Relaxed structures: P2/c MgWO4(010) on P-3c1 Mg4Ta2O9(0001)

2 cells of MgWO4(010) on 2 of Mg4Ta2O9(0001), with [001] along [11-20]; the film is strained by +4.7% and −4.5% in the plane and +0.5% along its normal. The learned potential PET-MAD placed the film on the substrate, for up to three pairs of terminations. DFT then relaxed up to 6 Å on each side of the interface, with the rest of the substrate held and the rest of the film rigid, and the same atoms of each slab alone.

The strained slab of P2/c MgWO4(010) alone (16 Mg, 64 O and 16 W atoms), relaxed in r2SCAN+rVV10:
96
Lattice="5.1353 0 0 0 8.8946 0 0 0 34.56" pbc="T T F"
O 3.392 0.465 6.589
O 0.059 2.638 6.59
O 3.392 4.912 6.589
O 0.059 7.085 6.59
Mg 1.726 3.775 7.051
Mg 1.726 8.222 7.051
W 4.293 1.551 7.672
W 4.293 5.998 7.672
O 0.713 0.543 8.138
O 2.738 2.56 8.138
O 0.713 4.99 8.138
O 2.738 7.007 8.138
O 3.301 0.558 9.355
O 0.151 2.547 9.356
O 3.301 5.005 9.355
O 0.151 6.994 9.356
W 1.726 1.553 9.764
W 1.726 6 9.764
Mg 4.294 3.776 10.647
Mg 4.294 8.223 10.647
O 0.96 0.403 10.893
O 2.492 2.702 10.893
O 0.96 4.85 10.893
O 2.492 7.149 10.893
O 3.549 0.408 12.298
O 5.041 2.695 12.298
O 3.549 4.855 12.298
O 5.041 7.142 12.298
Mg 1.725 3.778 12.524
Mg 1.725 8.225 12.524
W 4.292 1.554 13.452
W 4.292 6.001 13.452
O 0.763 0.559 13.821
O 2.688 2.548 13.817
O 0.763 5.007 13.821
O 2.688 6.995 13.817
O 3.33 0.56 15.059
O 0.12 2.547 15.059
O 3.33 5.008 15.059
O 0.12 6.995 15.059
W 1.724 1.552 15.425
W 1.724 5.999 15.425
Mg 4.293 3.776 16.353
Mg 4.293 8.224 16.353
O 0.982 0.41 16.582
O 2.472 2.694 16.579
O 0.982 4.857 16.582
O 2.472 7.141 16.579
O 3.549 0.408 17.979
O 5.041 2.695 17.979
O 3.549 4.855 17.979
O 5.041 7.142 17.979
Mg 1.725 3.778 18.205
Mg 1.725 8.225 18.205
W 4.292 1.554 19.133
W 4.292 6.001 19.133
O 0.763 0.559 19.502
O 2.688 2.548 19.497
O 0.763 5.007 19.502
O 2.688 6.995 19.497
O 3.33 0.56 20.739
O 0.12 2.547 20.74
O 3.33 5.008 20.739
O 0.12 6.995 20.74
W 1.724 1.552 21.106
W 1.724 5.999 21.106
Mg 4.293 3.776 22.034
Mg 4.293 8.224 22.034
O 0.982 0.41 22.262
O 2.472 2.694 22.259
O 0.982 4.857 22.262
O 2.472 7.141 22.259
O 3.526 0.4 23.655
O 5.061 2.701 23.655
O 3.526 4.848 23.655
O 5.061 7.148 23.655
Mg 1.725 3.777 23.912
Mg 1.725 8.224 23.912
W 4.292 1.552 24.783
W 4.292 6 24.783
O 0.722 0.553 25.204
O 2.723 2.546 25.2
O 0.722 5.001 25.204
O 2.723 6.994 25.2
O 3.275 0.546 26.412
O 0.167 2.555 26.413
O 3.275 4.993 26.412
O 0.167 7.002 26.413
W 1.722 1.551 26.887
W 1.722 5.998 26.887
Mg 4.29 3.776 27.488
Mg 4.29 8.223 27.488
O 0.818 0.462 27.966
O 2.632 2.639 27.963
O 0.818 4.909 27.966
O 2.632 7.086 27.963
